Relaxed structures from a DFT study of Cl on N's site in free-standing monolayer h-BN

They can include metastable forms and reference structures, such as a clean host or a free molecule. Learned potentials proposed many of the starting structures, and made any amorphous part.

A slab (B81ClN80, charge +1, net moment 1 μB), relaxed in HSE06:
162
Lattice="22.4557 0 0 -11.2278 19.4472 0 0 0 16" pbc="T T F"
N 12.475 1.439 6.738
N 14.97 1.434 6.703
N 17.466 1.426 6.692
N 19.964 1.402 6.718
B 16.22 2.15 6.704
B 18.722 2.136 6.719
B 13.726 2.157 6.724
N 13.734 3.599 6.734
N 16.236 3.59 6.721
N 18.746 3.566 6.746
B 12.487 4.322 6.749
B 14.987 4.316 6.731
B 17.494 4.298 6.739
N 14.988 5.756 6.741
B 13.74 6.482 6.747
B 16.239 6.468 6.749
N 13.736 7.925 6.748
N 12.484 10.094 6.747
B 8.739 10.813 6.747
B 11.236 10.819 6.745
B 13.73 10.816 6.749
N 6.236 12.245 6.737
N 8.736 12.256 6.732
N 11.231 12.263 6.738
B 4.982 12.957 6.734
B 7.484 12.969 6.723
B 9.983 12.982 6.729
B 12.474 12.99 6.746
N 2.482 14.396 6.735
N 4.978 14.397 6.711
N 7.479 14.408 6.702
N 9.979 14.427 6.718
B 1.233 15.117 6.742
B 3.729 15.117 6.713
B 6.226 15.116 6.695
B 8.724 15.133 6.702
B 11.221 15.163 6.736
N 1.233 16.559 6.734
N 3.726 16.557 6.697
N 6.219 16.555 6.676
N 8.72 16.574 6.691
N 11.214 16.613 6.744
B 2.481 17.279 6.713
B 4.971 17.275 6.68
B 7.463 17.273 6.675
B 9.963 17.307 6.717
N 2.482 18.721 6.71
N 4.971 18.716 6.676
N 7.452 18.708 6.668
N 9.948 18.749 6.718
B 1.237 19.444 6.733
B 3.729 19.442 6.695
B 6.215 19.435 6.675
B 8.684 19.419 6.693
B 7.475 0.009 6.831
B 9.973 0.001 6.777
B 22.323 0.167 6.792
N 7.488 1.448 6.835
N 9.982 1.443 6.779
B 21.286 1.962 6.793
B 8.737 2.166 6.805
B 11.231 2.163 6.76
N 8.745 3.607 6.8
N 11.238 3.604 6.762
B -2.43 4.227 6.806
B 7.501 4.332 6.832
B 9.994 4.327 6.778
N -2.455 5.689 6.815
N 17.49 5.737 6.755
N 7.501 5.771 6.814
N 9.994 5.769 6.775
N 12.49 5.764 6.752
B -3.708 6.436 6.782
B -1.223 6.433 6.848
B 6.255 6.491 6.831
B 8.747 6.49 6.787
B 11.243 6.489 6.762
N -3.724 7.886 6.779
N -1.236 7.884 6.818
N 3.751 7.922 6.833
N 6.249 7.93 6.799
N 8.745 7.932 6.774
N 11.241 7.93 6.758
N 16.233 7.912 6.753
B -4.972 8.623 6.764
B -2.484 8.614 6.792
B 0.003 8.62 6.828
B 2.498 8.63 6.831
B 4.997 8.644 6.803
B 14.985 8.643 6.75
B 7.496 8.652 6.777
B 9.994 8.652 6.761
B 12.488 8.65 6.751
N -4.985 10.072 6.764
N -2.493 10.062 6.782
N -0.002 10.064 6.802
N 2.493 10.072 6.8
N 4.993 10.083 6.778
N 7.492 10.091 6.76
N 9.989 10.095 6.751
N 14.977 10.087 6.751
B -6.234 10.806 6.759
B -3.741 10.795 6.771
B -1.249 10.788 6.786
B 1.242 10.789 6.792
B 3.74 10.797 6.778
B 6.241 10.805 6.759
N -3.751 12.24 6.769
N -1.256 12.233 6.775
N 1.239 12.232 6.772
N 3.736 12.236 6.755
N -6.245 12.255 6.763
N 13.721 12.263 6.751
B -7.493 12.991 6.762
B -4.997 12.971 6.769
B -2.505 12.959 6.772
B -0.01 12.956 6.769
B 2.486 12.954 6.754
N -7.507 14.44 6.776
N -5.008 14.417 6.779
N -2.51 14.404 6.773
N -0.013 14.397 6.759
N 12.466 14.439 6.751
B -3.758 15.132 6.782
B -1.26 15.121 6.767
B -8.755 15.179 6.778
B -6.257 15.15 6.788
N -8.777 16.637 6.811
N -6.266 16.595 6.813
N -3.761 16.574 6.797
N -1.263 16.564 6.769
B -7.516 17.332 6.843
B -5.009 17.3 6.823
B -2.511 17.288 6.789
B -0.014 17.284 6.752
B -10.03 17.39 6.803
N -2.506 18.731 6.798
N -0.01 18.725 6.753
B 4.972 0.019 6.919
N 4.998 1.457 6.947
B 6.248 2.172 6.888
N -1.163 3.451 6.872
N 6.255 3.612 6.89
N 0.019 5.707 6.929
N 2.513 5.76 6.946
N 5.008 5.771 6.888
B 1.255 6.457 6.921
B 3.758 6.486 6.886
N 1.251 7.9 6.859
N -5.008 18.742 6.857
N -7.523 18.771 6.926
N -10.068 18.876 6.87
B 2.459 0.062 7.05
B 5.013 4.335 6.953
B 3.77 2.183 7.103
N 3.774 3.619 7.087
B 0.036 4.259 7.052
B 2.529 4.334 7.103
N 2.53 1.474 7.316
N 1.294 3.615 7.317
B 1.443 2.273 7.811
Cl 0.62 1.798 9.332

A slab (B81ClN80, charge +1, net moment 1 μB), relaxed in HSE06:
162
Lattice="22.4557 0 0 -11.2278 19.4472 0 0 0 16" pbc="T T F"
N 11.228 16.568 7.048
B 11.227 19.359 6.989
B 9.981 -0.001 7.14
N 9.98 1.44 7.14
B 11.228 2.16 7.143
N 8.733 3.6 7.146
N 11.228 3.6 7.139
B 9.982 4.321 7.136
B 12.474 4.321 7.148
N 9.98 5.761 7.128
N 12.475 5.761 7.14
B 8.735 6.482 7.131
B 11.228 6.482 7.127
N 6.238 7.921 7.147
N 8.733 7.921 7.12
N 11.228 7.921 7.116
N 13.722 7.921 7.136
B 7.487 8.642 7.125
B 9.981 8.641 7.11
B 12.474 8.641 7.117
B 14.968 8.642 7.142
N -4.991 10.081 7.149
N 4.991 10.081 7.142
N 7.486 10.081 7.115
N 9.98 10.082 7.098
N 12.475 10.082 7.102
N 14.97 10.082 7.124
B -3.744 10.803 7.15
B 3.744 10.803 7.149
B 6.239 10.802 7.124
B 8.733 10.8 7.1
B 11.228 10.8 7.091
B 13.722 10.8 7.104
B 16.216 10.802 7.128
N -6.239 12.242 7.113
N -3.743 12.242 7.132
N -1.248 12.242 7.145
N 1.248 12.242 7.149
N 3.743 12.242 7.14
N 6.238 12.242 7.118
N 8.733 12.242 7.091
N 11.228 12.242 7.076
N 13.722 12.242 7.09
B -4.991 12.962 7.119
B -2.495 12.963 7.133
B 0 12.963 7.142
B 2.496 12.963 7.142
B 4.991 12.962 7.129
B 7.485 12.96 7.104
B 9.98 12.958 7.077
B 12.475 12.958 7.075
B 14.97 12.96 7.097
N -7.486 14.403 7.094
N -4.992 14.404 7.115
N -2.496 14.404 7.127
N 0 14.403 7.135
N 2.496 14.404 7.141
N 4.992 14.404 7.134
N 7.486 14.403 7.108
N 9.981 14.404 7.069
N 12.475 14.404 7.064
B -6.237 15.121 7.11
B -3.742 15.123 7.124
B -1.247 15.124 7.131
B 1.248 15.124 7.139
B 3.743 15.123 7.143
B 6.237 15.121 7.13
B 8.731 15.116 7.095
B 11.228 15.116 7.057
B 13.724 15.116 7.083
N -8.733 16.564 7.1
N -6.24 16.566 7.128
N -3.744 16.565 7.134
N -1.248 16.565 7.132
N 1.248 16.565 7.142
N 8.733 16.564 7.116
B -7.483 17.28 7.141
B -4.989 17.283 7.148
B -2.494 17.285 7.136
B 0 17.285 7.137
B 9.975 17.268 7.085
B 12.48 17.268 7.076
N -9.974 18.733 7.093
N -2.496 18.726 7.144
N 0 18.726 7.139
N 9.973 18.733 7.104
B 7.488 -0.001 7.165
B 12.475 -0.001 7.152
B 14.968 -0.001 7.194
N 7.484 1.44 7.17
N 12.476 1.44 7.153
N 14.972 1.44 7.201
B 6.244 2.162 7.206
B 8.735 2.161 7.151
B 13.72 2.161 7.174
B 16.211 2.162 7.24
N 6.238 3.6 7.203
N 13.723 3.6 7.171
N 16.218 3.6 7.239
B 5 4.325 7.243
B 7.49 4.322 7.164
B 14.966 4.323 7.195
N 4.991 5.76 7.208
N 7.486 5.76 7.152
N 14.97 5.761 7.181
N 17.465 5.76 7.239
B 3.75 6.486 7.224
B 6.242 6.483 7.166
B 13.72 6.482 7.151
B 16.213 6.483 7.195
B 18.705 6.487 7.248
N -3.744 7.92 7.207
N -1.248 7.919 7.245
N 1.248 7.918 7.238
N 3.743 7.92 7.19
N 16.217 7.921 7.17
B -2.498 8.644 7.206
B 0 8.644 7.223
B 2.498 8.644 7.197
B 4.994 8.643 7.158
B 17.462 8.643 7.174
N -2.495 10.08 7.171
N 0 10.08 7.183
N 2.495 10.08 7.168
B -1.248 10.803 7.166
B 1.248 10.803 7.166
N 3.745 16.566 7.158
N 6.24 16.567 7.154
B 2.495 17.285 7.155
B 4.989 17.283 7.176
B 7.483 17.28 7.165
N -7.49 18.728 7.221
N -4.993 18.727 7.181
N 2.497 18.726 7.165
N 4.993 18.727 7.212
N 7.49 18.728 7.247
B -6.232 19.444 7.228
N 4.988 1.439 7.254
N 17.467 1.439 7.288
N 3.744 3.599 7.332
B 17.455 4.325 7.277
N -2.497 5.762 7.308
N 2.496 5.761 7.289
B -1.251 6.489 7.313
B 1.252 6.488 7.304
B -8.725 19.436 7.279
B 6.232 19.444 7.259
B 8.726 19.436 7.3
B 3.763 2.164 7.356
B 18.693 2.164 7.386
N 18.712 3.599 7.362
B 2.515 4.338 7.37
B 19.941 4.338 7.392
N 0 5.759 7.383
N 2.499 1.427 7.514
N 19.958 1.427 7.536
B 0.001 4.345 7.526
N -1.253 3.613 7.567
N 1.254 3.612 7.554
B 1.383 2.232 7.769
B 21.075 2.234 7.783
Cl 0.008 1.591 9.011

A slab (B81ClN80), relaxed in HSE06:
162
Lattice="22.4557 0 0 -11.2278 19.4472 0 0 0 16" pbc="T T F"
N -1.213 3.616 6.722
N 1.213 3.616 6.722
B -2.468 4.324 6.725
B 2.468 4.324 6.724
B 0 4.373 6.693
N -2.482 5.768 6.69
N 0 5.797 6.66
N 2.483 5.768 6.689
N 4.971 5.751 6.727
N 17.484 5.751 6.729
B -3.732 6.483 6.703
B -1.249 6.506 6.666
B 1.249 6.506 6.666
B 3.732 6.483 6.701
B 6.224 6.471 6.736
B 16.232 6.471 6.738
N -3.738 7.925 6.692
N -1.248 7.942 6.659
N 1.248 7.942 6.658
N 3.738 7.925 6.69
N 6.23 7.913 6.727
N 16.226 7.913 6.729
B -4.987 8.641 6.712
B 4.987 8.641 6.71
B 7.48 8.631 6.744
B 14.976 8.631 6.746
B -2.496 8.656 6.676
B 0 8.662 6.659
B 2.496 8.656 6.675
N -4.989 10.083 6.717
N -2.496 10.096 6.684
N 0 10.1 6.668
N 2.496 10.096 6.682
N 4.989 10.083 6.715
B -3.745 10.812 6.707
B -1.249 10.819 6.683
B 1.249 10.819 6.682
B 3.745 10.812 6.705
B 6.238 10.8 6.741
B 16.218 10.8 6.743
N -3.746 12.253 6.725
N -1.249 12.259 6.702
N 1.249 12.259 6.701
N 3.746 12.253 6.723
B -2.499 12.977 6.723
B 0 12.979 6.711
B 2.499 12.977 6.722
N -2.501 14.417 6.747
N 0 14.419 6.735
N 2.501 14.417 6.746
B 1.251 15.137 6.75
B 7.455 0.002 6.809
B 9.97 0.002 6.794
B 12.485 0.002 6.794
B 15.001 0.002 6.81
N 4.908 1.442 6.835
N 7.445 1.441 6.805
N 9.968 1.44 6.795
N 12.488 1.44 6.795
N 15.011 1.441 6.806
N 17.548 1.442 6.836
B 3.63 2.149 6.823
B 18.826 2.149 6.824
B -1.042 2.191 6.804
B 1.042 2.191 6.803
B 6.18 2.152 6.806
B 8.708 2.154 6.795
B 11.228 2.154 6.792
B 13.748 2.154 6.795
B 16.276 2.152 6.807
N 3.696 3.589 6.761
N 6.204 3.592 6.779
N 8.716 3.593 6.784
N 11.228 3.593 6.786
N 13.74 3.593 6.785
N 16.252 3.592 6.78
N 18.76 3.589 6.762
B 4.956 4.308 6.755
B 7.463 4.308 6.773
B 9.973 4.308 6.78
B 12.483 4.308 6.78
B 14.993 4.308 6.774
B 17.5 4.308 6.756
N 7.471 5.749 6.756
N 9.975 5.749 6.77
N 12.481 5.749 6.771
N 14.985 5.749 6.757
B 8.724 6.467 6.76
B 11.228 6.466 6.769
B 13.731 6.467 6.761
N 8.728 7.908 6.755
N 11.228 7.907 6.767
N 13.728 7.908 6.757
B 9.978 8.627 6.766
B 12.478 8.627 6.767
N 7.483 10.073 6.751
N 9.979 10.067 6.777
N 12.477 10.067 6.778
N 14.973 10.073 6.752
B 8.732 10.79 6.775
B 11.228 10.786 6.793
B 13.724 10.79 6.777
N -6.239 12.241 6.761
N 6.239 12.241 6.76
N 8.732 12.23 6.801
N 11.228 12.226 6.827
N 13.724 12.23 6.802
B 9.981 12.946 6.841
B 12.475 12.946 6.842
B -4.995 12.97 6.755
B 4.996 12.97 6.753
B 7.488 12.957 6.796
B 14.968 12.957 6.797
N -7.49 14.398 6.831
N -4.999 14.412 6.78
N 4.999 14.412 6.778
N 7.49 14.398 6.83
B -6.249 15.129 6.822
B -3.752 15.135 6.774
B -1.251 15.137 6.75
B 3.752 15.135 6.773
B 6.249 15.129 6.821
N -3.758 16.576 6.794
N -1.253 16.578 6.77
N 1.253 16.578 6.77
N 3.759 16.576 6.793
B -5.012 17.294 6.826
B -2.507 17.295 6.787
B 0 17.295 6.776
B 2.508 17.295 6.786
B 5.013 17.294 6.826
N -5.029 18.735 6.828
N -2.514 18.734 6.797
N 0 18.734 6.789
N 2.514 18.734 6.797
N 5.029 18.735 6.828
B 4.938 0.002 6.861
B 17.518 0.002 6.861
N 2.326 1.44 6.884
N 20.13 1.44 6.885
N 9.981 14.384 6.901
N 12.475 14.384 6.901
B 8.738 15.11 6.892
B 13.718 15.11 6.892
N -6.259 16.572 6.855
N 6.259 16.572 6.854
B -7.51 17.289 6.923
B 7.51 17.289 6.923
N -7.54 18.735 6.938
N 7.541 18.735 6.938
B 11.228 15.098 6.966
N -8.743 16.55 6.952
N 8.744 16.55 6.952
B 2.425 -0.002 7.064
B 20.031 -0.002 7.065
N 11.228 16.529 7.101
B 9.985 17.251 7.115
B 12.471 17.251 7.115
N -9.99 18.678 7.329
N 9.99 18.678 7.33
B 11.228 19.22 7.809
Cl 0 0.729 9.342

A slab (B81ClN80), relaxed in HSE06:
162
Lattice="22.4557 0 0 -11.2278 19.4472 0 0 0 16" pbc="T T F"
N 14.965 1.433 6.708
N 17.461 1.424 6.671
N 19.96 1.401 6.69
B 16.217 2.149 6.682
B 18.719 2.134 6.686
B 13.72 2.156 6.729
N 13.729 3.597 6.707
N 16.231 3.588 6.677
N 18.742 3.565 6.702
B 12.482 4.321 6.724
B 14.982 4.313 6.686
B 17.489 4.297 6.69
N 17.485 5.736 6.703
N 12.484 5.763 6.705
N 14.983 5.755 6.683
B -3.712 6.434 6.746
B 11.237 6.486 6.721
B 13.734 6.48 6.691
B 16.235 6.467 6.696
N 8.74 7.93 6.75
N 11.236 7.929 6.709
N 13.731 7.923 6.694
N 16.228 7.911 6.712
B -4.977 8.623 6.746
B 12.483 8.649 6.702
B 14.98 8.641 6.71
B 9.987 8.651 6.723
N 7.487 10.089 6.75
N 9.984 10.093 6.717
N 12.479 10.093 6.711
N 14.972 10.086 6.732
B 8.735 10.812 6.73
B 11.231 10.817 6.717
B 13.725 10.815 6.732
N 8.732 12.254 6.727
N 11.227 12.261 6.727
B 7.479 12.967 6.739
B 9.978 12.981 6.727
N 7.475 14.406 6.729
N 9.975 14.425 6.73
B 6.221 15.116 6.739
B 8.721 15.133 6.722
N 6.215 16.554 6.717
N 8.716 16.572 6.708
B 4.968 17.275 6.733
B 7.459 17.271 6.695
B 9.959 17.307 6.729
N 4.967 18.715 6.708
N 7.448 18.707 6.669
N 9.945 18.747 6.715
B 3.725 19.439 6.731
B 6.21 19.434 6.679
B 8.682 19.419 6.682
B 22.32 0.163 6.795
N 9.977 1.441 6.843
N 12.471 1.438 6.774
B 21.28 1.963 6.773
B 11.226 2.161 6.794
N -1.168 3.452 6.847
N 8.74 3.606 6.835
N 11.233 3.602 6.764
B -2.433 4.227 6.771
B 9.987 4.325 6.784
N -2.46 5.688 6.783
N 7.495 5.769 6.828
N 9.989 5.767 6.756
B -1.23 6.433 6.833
B 6.248 6.489 6.845
B 8.742 6.489 6.776
N -3.728 7.886 6.76
N -1.241 7.884 6.819
N 6.244 7.928 6.804
B -2.487 8.614 6.797
B -0.002 8.618 6.846
B 4.992 8.643 6.816
B 7.491 8.649 6.766
N -4.99 10.071 6.773
N -2.498 10.062 6.817
N -0.007 10.063 6.846
N 2.488 10.071 6.837
N 4.988 10.082 6.797
B -6.238 10.806 6.767
B -3.745 10.793 6.81
B -1.255 10.788 6.843
B 1.238 10.789 6.847
B 3.735 10.795 6.816
B 6.236 10.804 6.769
N -3.755 12.239 6.841
N 3.731 12.236 6.811
N 6.232 12.244 6.76
N -6.25 12.253 6.8
N 13.716 12.262 6.757
B -7.497 12.989 6.795
B -5.003 12.971 6.838
B 2.481 12.954 6.833
B 4.979 12.957 6.782
B 12.47 12.989 6.752
N -7.512 14.439 6.829
N 2.478 14.395 6.831
N 4.974 14.396 6.772
N 12.462 14.438 6.774
B 3.725 15.115 6.794
B -8.76 15.178 6.82
B 11.217 15.16 6.755
N 1.229 16.559 6.846
N 3.723 16.556 6.777
N 11.21 16.611 6.765
B 2.476 17.279 6.802
B -10.033 17.389 6.835
N 2.478 18.72 6.779
B 1.234 19.443 6.802
B 7.471 0.006 6.924
B 9.968 0 6.868
N 7.484 1.447 6.911
B 8.733 2.165 6.863
N 6.249 3.611 6.936
B 7.495 4.329 6.865
N 0.013 5.708 6.919
N 5.002 5.77 6.911
B 1.25 6.457 6.923
B 3.752 6.483 6.903
N 1.246 7.9 6.871
N 3.746 7.92 6.85
B 2.492 8.63 6.853
N -1.261 12.232 6.862
N 1.234 12.232 6.852
B -2.508 12.959 6.866
B -0.014 12.954 6.866
N -5.012 14.416 6.87
N -2.514 14.402 6.889
N -0.017 14.397 6.876
B -6.261 15.149 6.867
B -3.762 15.13 6.893
B -1.265 15.121 6.89
B 1.23 15.117 6.854
N -8.781 16.635 6.86
N -6.27 16.593 6.901
N -3.765 16.572 6.915
N -1.266 16.563 6.895
B -7.52 17.329 6.912
B -5.014 17.299 6.925
B -2.513 17.288 6.908
B -0.017 17.282 6.867
N -2.51 18.729 6.905
N -0.014 18.724 6.85
N -10.072 18.874 6.894
B 4.968 0.018 6.994
N 4.992 1.456 7.01
B 6.242 2.171 6.95
B 0.028 4.259 7.043
B 5.007 4.334 6.987
N 2.507 5.759 6.956
N -5.012 18.74 6.951
N -7.528 18.769 6.991
B 2.452 0.061 7.095
N 3.767 3.619 7.121
B 2.519 4.333 7.122
B 3.762 2.181 7.15
N 1.283 3.617 7.328
N 2.521 1.473 7.358
B 1.425 2.277 7.816
Cl 0.564 1.802 9.331

A slab (B81ClN80, charge -1, net moment 1 μB), relaxed in HSE06:
162
Lattice="22.4557 0 0 -11.2278 19.4472 0 0 0 16" pbc="T T F"
B -0.13 0.254 6.617
B -1.092 1.921 6.617
N -1.153 3.456 6.627
N 13.735 3.597 6.649
N 16.24 3.586 6.639
N 18.753 3.56 6.618
B -2.406 4.211 6.608
B 14.994 4.309 6.631
B 17.509 4.287 6.612
N -2.451 5.688 6.602
N 17.493 5.733 6.587
N 12.489 5.762 6.64
N 14.989 5.753 6.608
B -3.699 6.427 6.589
B -1.221 6.43 6.642
B 13.741 6.478 6.617
B 16.247 6.462 6.592
N -3.722 7.886 6.586
N -1.236 7.887 6.626
N 11.239 7.929 6.642
N 13.736 7.923 6.604
N 16.234 7.909 6.584
B -4.969 8.62 6.583
B -2.481 8.612 6.603
B 14.986 8.64 6.59
B 12.487 8.65 6.616
N -4.985 10.072 6.583
N -2.494 10.064 6.605
N 9.987 10.095 6.64
N 12.482 10.095 6.604
N 14.976 10.087 6.584
B -6.233 10.807 6.582
B -3.74 10.793 6.595
B -1.25 10.787 6.629
B 11.234 10.822 6.616
B 13.728 10.819 6.59
N -3.751 12.24 6.6
N -1.257 12.233 6.633
N -6.246 12.255 6.582
N 8.735 12.257 6.649
N 11.229 12.265 6.608
N 13.719 12.265 6.584
B -7.494 12.994 6.582
B -4.999 12.973 6.594
B -2.504 12.959 6.621
B 9.981 12.992 6.631
B 12.472 13 6.592
N -7.507 14.442 6.585
N -5.007 14.417 6.604
N -2.509 14.403 6.632
N 9.978 14.432 6.639
N 12.464 14.444 6.587
B -3.758 15.132 6.628
B -8.758 15.191 6.589
B -6.257 15.153 6.602
B 11.22 15.181 6.612
N -8.775 16.641 6.602
N -6.263 16.594 6.625
N 11.212 16.621 6.618
B -7.517 17.335 6.641
B -10.031 17.418 6.608
N -10.059 18.881 6.627
B 7.47 0.006 6.727
B 9.97 0 6.694
N 9.978 1.442 6.703
N 12.475 1.438 6.677
N 14.973 1.432 6.685
N 17.474 1.422 6.722
N 19.982 1.395 6.749
B 16.236 2.144 6.682
B 18.755 2.122 6.705
B 8.73 2.163 6.738
B 11.229 2.16 6.686
B 13.73 2.155 6.669
N 8.739 3.605 6.747
N 11.236 3.602 6.679
B 9.987 4.324 6.706
B 12.488 4.319 6.655
N 0.019 5.713 6.729
N 9.991 5.767 6.695
B 8.741 6.487 6.722
B 11.24 6.486 6.658
N 1.25 7.901 6.719
N 6.244 7.926 6.746
N 8.742 7.93 6.695
B 0.003 8.616 6.665
B 2.493 8.627 6.727
B 4.991 8.639 6.738
B 7.49 8.648 6.706
B 9.989 8.652 6.658
N -0.003 10.065 6.653
N 2.491 10.072 6.696
N 4.99 10.081 6.703
N 7.49 10.09 6.679
B 1.242 10.788 6.672
B 3.738 10.795 6.694
B 6.238 10.805 6.685
B 8.737 10.816 6.655
N 1.238 12.233 6.667
N 3.734 12.236 6.683
N 6.235 12.245 6.676
B -0.01 12.954 6.654
B 2.485 12.954 6.678
B 4.982 12.959 6.684
B 7.483 12.974 6.669
N -0.014 14.397 6.66
N 2.481 14.395 6.681
N 4.977 14.397 6.692
N 7.479 14.411 6.684
B -1.262 15.122 6.654
B 1.233 15.117 6.675
B 3.729 15.117 6.693
B 6.225 15.121 6.703
B 8.727 15.149 6.682
N -3.76 16.573 6.652
N -1.263 16.564 6.667
N 1.232 16.559 6.681
N 3.724 16.555 6.704
N 6.216 16.554 6.73
N 8.722 16.583 6.722
B -5.012 17.302 6.664
B -2.511 17.289 6.672
B -0.014 17.283 6.678
B 2.481 17.279 6.694
B 4.974 17.277 6.724
B 7.465 17.279 6.749
B 9.968 17.342 6.705
N -5.007 18.74 6.719
N -2.507 18.73 6.696
N -0.011 18.724 6.683
N 2.481 18.72 6.693
N 4.969 18.714 6.73
N -7.518 18.767 6.729
N 9.952 18.768 6.749
B 1.239 19.443 6.684
B 3.732 19.439 6.703
B 6.221 19.433 6.749
B 4.965 0.019 6.776
B 2.448 0.061 6.836
N 7.482 1.446 6.762
B 6.23 2.167 6.832
B 0.029 4.25 6.837
B 7.489 4.325 6.798
N 7.495 5.768 6.779
B 1.251 6.451 6.777
B 3.744 6.473 6.832
B 6.242 6.484 6.798
N 3.746 7.917 6.762
N 7.447 18.705 6.779
B 8.693 19.424 6.776
N 4.985 1.454 6.861
N 6.245 3.608 6.867
B 4.992 4.323 6.935
N 2.504 5.751 6.861
N 5 5.765 6.867
B 3.732 2.165 7.028
B 2.494 4.31 7.028
N 3.756 3.609 7.059
N 2.497 1.454 7.154
N 1.26 3.596 7.154
B 1.329 2.208 7.636
Cl 0.892 1.955 9.418

A slab (B81ClN80, charge +2), relaxed in rev-vdW-DF2:
162
Lattice="22.5838 0 0 -11.2919 19.5581 0 0 0 16" pbc="T T F"
N 11.292 7.969 7.044
B 10.039 8.692 7.048
B 12.545 8.692 7.048
N 10.038 10.14 7.046
N 12.546 10.14 7.047
B 10.04 0.003 7.136
B 12.544 0.003 7.135
N 10.038 1.451 7.125
N 12.545 1.451 7.124
B 8.792 2.178 7.15
B 11.292 2.177 7.11
B 13.792 2.178 7.148
N 8.785 3.624 7.13
N 11.292 3.624 7.092
N 13.799 3.624 7.129
B 10.041 4.351 7.094
B 12.543 4.351 7.093
N 7.531 5.797 7.136
N 10.038 5.797 7.074
N 12.546 5.797 7.074
N 15.053 5.797 7.135
B 8.788 6.523 7.088
B 11.292 6.522 7.059
B 13.796 6.523 7.087
N 6.276 7.97 7.136
N 8.784 7.969 7.068
N 13.8 7.969 7.068
N 16.308 7.97 7.136
B 7.533 8.694 7.089
B 15.051 8.694 7.089
N -5.02 10.142 7.135
N 5.02 10.142 7.134
N 7.529 10.141 7.078
N 15.055 10.141 7.078
B 6.276 10.864 7.102
B 8.784 10.861 7.065
B 11.292 10.86 7.052
B 13.8 10.861 7.065
B 16.308 10.864 7.103
N -6.274 12.313 7.11
N -3.765 12.314 7.137
N 3.765 12.314 7.135
N 6.274 12.313 7.108
N 8.783 12.312 7.087
N 11.292 12.312 7.081
N 13.801 12.312 7.089
B -5.019 13.036 7.13
B -2.51 13.039 7.143
B 0 13.039 7.149
B 2.51 13.039 7.141
B 5.019 13.036 7.128
B 7.527 13.029 7.115
B 10.037 13.026 7.11
B 12.547 13.026 7.111
B 15.057 13.029 7.117
N -2.51 14.488 7.14
N 0 14.488 7.134
N 2.51 14.488 7.138
B -1.254 15.212 7.135
B 1.254 15.212 7.134
N -1.255 16.662 7.136
N 1.255 16.662 7.135
B 0 17.386 7.131
N 0 18.836 7.127
B 7.538 0.002 7.216
B 15.046 0.002 7.214
N 7.533 1.451 7.208
N 15.051 1.451 7.206
N 6.279 3.625 7.248
N 16.304 3.626 7.247
B 7.54 4.354 7.166
B 15.044 4.354 7.164
B 6.285 6.527 7.172
B 16.299 6.527 7.171
N -3.768 7.972 7.237
N 3.768 7.972 7.237
B 5.027 8.699 7.165
B 17.557 8.699 7.165
N -2.51 10.14 7.198
N 0 10.139 7.229
N 2.51 10.14 7.197
B -3.767 10.867 7.154
B -1.256 10.869 7.194
B 1.256 10.869 7.194
B 3.767 10.867 7.152
N -1.255 12.313 7.158
N 1.255 12.313 7.157
N -7.527 14.483 7.172
N -5.02 14.488 7.155
N 5.02 14.488 7.152
N 7.527 14.483 7.169
N 10.037 14.482 7.185
N 12.547 14.482 7.186
B -6.27 15.203 7.195
B -3.762 15.21 7.158
B 3.762 15.21 7.155
B 6.27 15.203 7.192
B 8.777 15.188 7.226
B 11.292 15.184 7.247
B 13.807 15.187 7.228
N -3.766 16.662 7.184
N 3.766 16.662 7.181
B -5.011 17.381 7.247
B -2.506 17.385 7.16
B 2.506 17.385 7.158
B 5.011 17.381 7.244
N -2.51 18.836 7.165
N 2.51 18.836 7.163
B 6.298 2.181 7.276
B 16.286 2.181 7.274
B 5.044 4.361 7.317
B 17.539 4.361 7.316
N 5.024 5.799 7.26
N 17.559 5.799 7.259
B 3.783 6.538 7.302
B 18.801 6.538 7.302
N -1.256 7.969 7.335
N 1.256 7.969 7.335
B -2.516 8.701 7.255
B 0 8.702 7.303
B 2.516 8.701 7.255
N -6.274 16.66 7.27
N 6.274 16.66 7.266
N -5.018 18.835 7.283
N 5.018 18.835 7.28
N 5.035 1.45 7.394
N 17.549 1.45 7.392
N -2.519 5.809 7.428
N 2.519 5.809 7.428
B -1.264 6.541 7.444
B 1.264 6.541 7.444
N -8.775 16.646 7.354
N 8.775 16.647 7.351
N 11.292 16.646 7.403
B -7.514 17.366 7.376
B 7.514 17.366 7.373
B -6.25 19.556 7.395
B 6.25 19.556 7.392
B 3.83 2.191 7.527
B 18.754 2.191 7.525
N 3.778 3.63 7.469
N 18.806 3.63 7.468
B 2.558 4.394 7.547
B 20.026 4.394 7.546
B 10.02 17.32 7.479
B 12.563 17.32 7.481
N -7.523 18.83 7.499
N 7.523 18.83 7.497
N 0 5.801 7.557
B 0 4.398 7.749
B -8.737 19.53 7.703
B 8.737 19.53 7.701
N 2.558 1.443 7.779
N 20.026 1.443 7.778
N -1.277 3.664 7.802
N 1.277 3.664 7.803
N -10.01 18.791 7.752
N 10.01 18.791 7.751
B 1.508 2.315 7.99
B 21.075 2.315 7.989
B 11.292 19.261 7.957
Cl 0 1.434 8.956
